Relaxed structures: Cs2TaSI5

In Cs2TaSI5, one S atom in 4 was replaced by P or Br. All runs used one cell of 36 atoms, in which the atoms and the lattice relaxed.

Cs2TaSI5 (I4mm), relaxed in r2SCAN (VASP):
{"group": "I4mm", "cell": {"a": 8.099, "c": 11.786}, "sites": [["Cs", "4b", 0, 0.5, 0.4986], ["I", "2a", 0, 0, 0.4806], ["I", "8c", 0.2432, 0.2432, 0.2472], ["S", "2a", 0, 0, 0.0355], ["Ta", "2a", 0, 0, 0.2205]]}

Cs2TaSI5 (I4mm), relaxed in PBEsol (GPAW):
{"group": "I4mm", "cell": {"a": 7.9, "c": 11.502}, "sites": [["Cs", "4b", 0, 0.5, 0.499], ["I", "2a", 0, 0, 0.4824], ["I", "8c", 0.2475, 0.2475, 0.2479], ["S", "2a", 0, 0, 0.0301], ["Ta", "2a", 0, 0, 0.2204]]}

P substituting for S in Cs2TaSI5 (I4mm), 1 in 4, spin-polarized, relaxed in r2SCAN (VASP):
{"group": "I4mm", "cell": {"a": 11.472, "c": 23.47}, "sites": [["Cs", "8c", 0.2479, 0.2479, 0.5007], ["Cs", "8c", 0.2489, 0.2489, 0.7508], ["I", "2a", 0, 0, 0.258], ["I", "2a", 0, 0, 0.7577], ["I", "4b", 0, 0.5, 0.0083], ["I", "8d", 0, 0.2425, 0.879], ["I", "8d", 0, 0.2428, 0.3753], ["I", "8d", 0, 0.2573, 0.626], ["I", "8d", 0, 0.2576, 0.1253], ["P", "2a", 0, 0, 0.9881], ["S", "2a", 0, 0, 0.4816], ["S", "4b", 0, 0.5, 0.2324], ["Ta", "2a", 0, 0, 0.3886], ["Ta", "2a", 0, 0, 0.8923], ["Ta", "4b", 0, 0.5, 0.1395]]}

P substituting for S in Cs2TaSI5 (I4mm), 1 in 4, spin-polarized, relaxed in PBEsol (GPAW):
{"group": "I4mm", "cell": {"a": 11.199, "c": 22.743}, "sites": [["Cs", "8c", 0.2485, 0.2485, 0.7507], ["Cs", "8c", 0.2485, 0.2485, 0.5001], ["I", "2a", 0, 0, 0.2558], ["I", "2a", 0, 0, 0.7576], ["I", "4b", 0, 0.5, 0.0064], ["I", "8d", 0, 0.2463, 0.8793], ["I", "8d", 0, 0.2469, 0.3744], ["I", "8d", 0, 0.2531, 0.6256], ["I", "8d", 0, 0.2536, 0.124], ["P", "2a", 0, 0, 0.9939], ["S", "2a", 0, 0, 0.4846], ["S", "4b", 0, 0.5, 0.2357], ["Ta", "2a", 0, 0, 0.3883], ["Ta", "2a", 0, 0, 0.8949], ["Ta", "4b", 0, 0.5, 0.1394]]}

Br substituting for S in Cs2TaSI5 (I4mm), 1 in 4, spin-polarized, relaxed in r2SCAN (VASP):
{"group": "I4mm", "cell": {"a": 11.553, "c": 23.254}, "sites": [["Br", "2a", 0, 0, 0.9853], ["Cs", "8c", 0.2452, 0.2452, 0.2526], ["Cs", "8c", 0.2498, 0.2498, 0.4996], ["I", "2a", 0, 0, 0.2591], ["I", "2a", 0, 0, 0.756], ["I", "4b", 0, 0.5, 0.0092], ["I", "8d", 0, 0.2411, 0.3777], ["I", "8d", 0, 0.2437, 0.8745], ["I", "8d", 0, 0.2581, 0.6274], ["I", "8d", 0, 0.2585, 0.1269], ["S", "2a", 0, 0, 0.4853], ["S", "4b", 0, 0.5, 0.2339], ["Ta", "2a", 0, 0, 0.3915], ["Ta", "2a", 0, 0, 0.8759], ["Ta", "4b", 0, 0.5, 0.1403]]}

Br substituting for S in Cs2TaSI5 (I4mm), 1 in 4, spin-polarized, relaxed in PBEsol (GPAW):
{"group": "I4mm", "cell": {"a": 11.197, "c": 22.847}, "sites": [["Br", "2a", 0, 0, 0.9875], ["Cs", "8c", 0.2441, 0.2441, 0.25], ["Cs", "8c", 0.2447, 0.2447, 0.5016], ["I", "2a", 0, 0, 0.2583], ["I", "2a", 0, 0, 0.7558], ["I", "4b", 0, 0.5, 0.0085], ["I", "8d", 0, 0.2469, 0.8755], ["I", "8d", 0, 0.2473, 0.3764], ["I", "8d", 0, 0.2521, 0.6275], ["I", "8d", 0, 0.253, 0.1258], ["S", "2a", 0, 0, 0.4867], ["S", "4b", 0, 0.5, 0.2366], ["Ta", "2a", 0, 0, 0.3906], ["Ta", "2a", 0, 0, 0.8768], ["Ta", "4b", 0, 0.5, 0.1407]]}
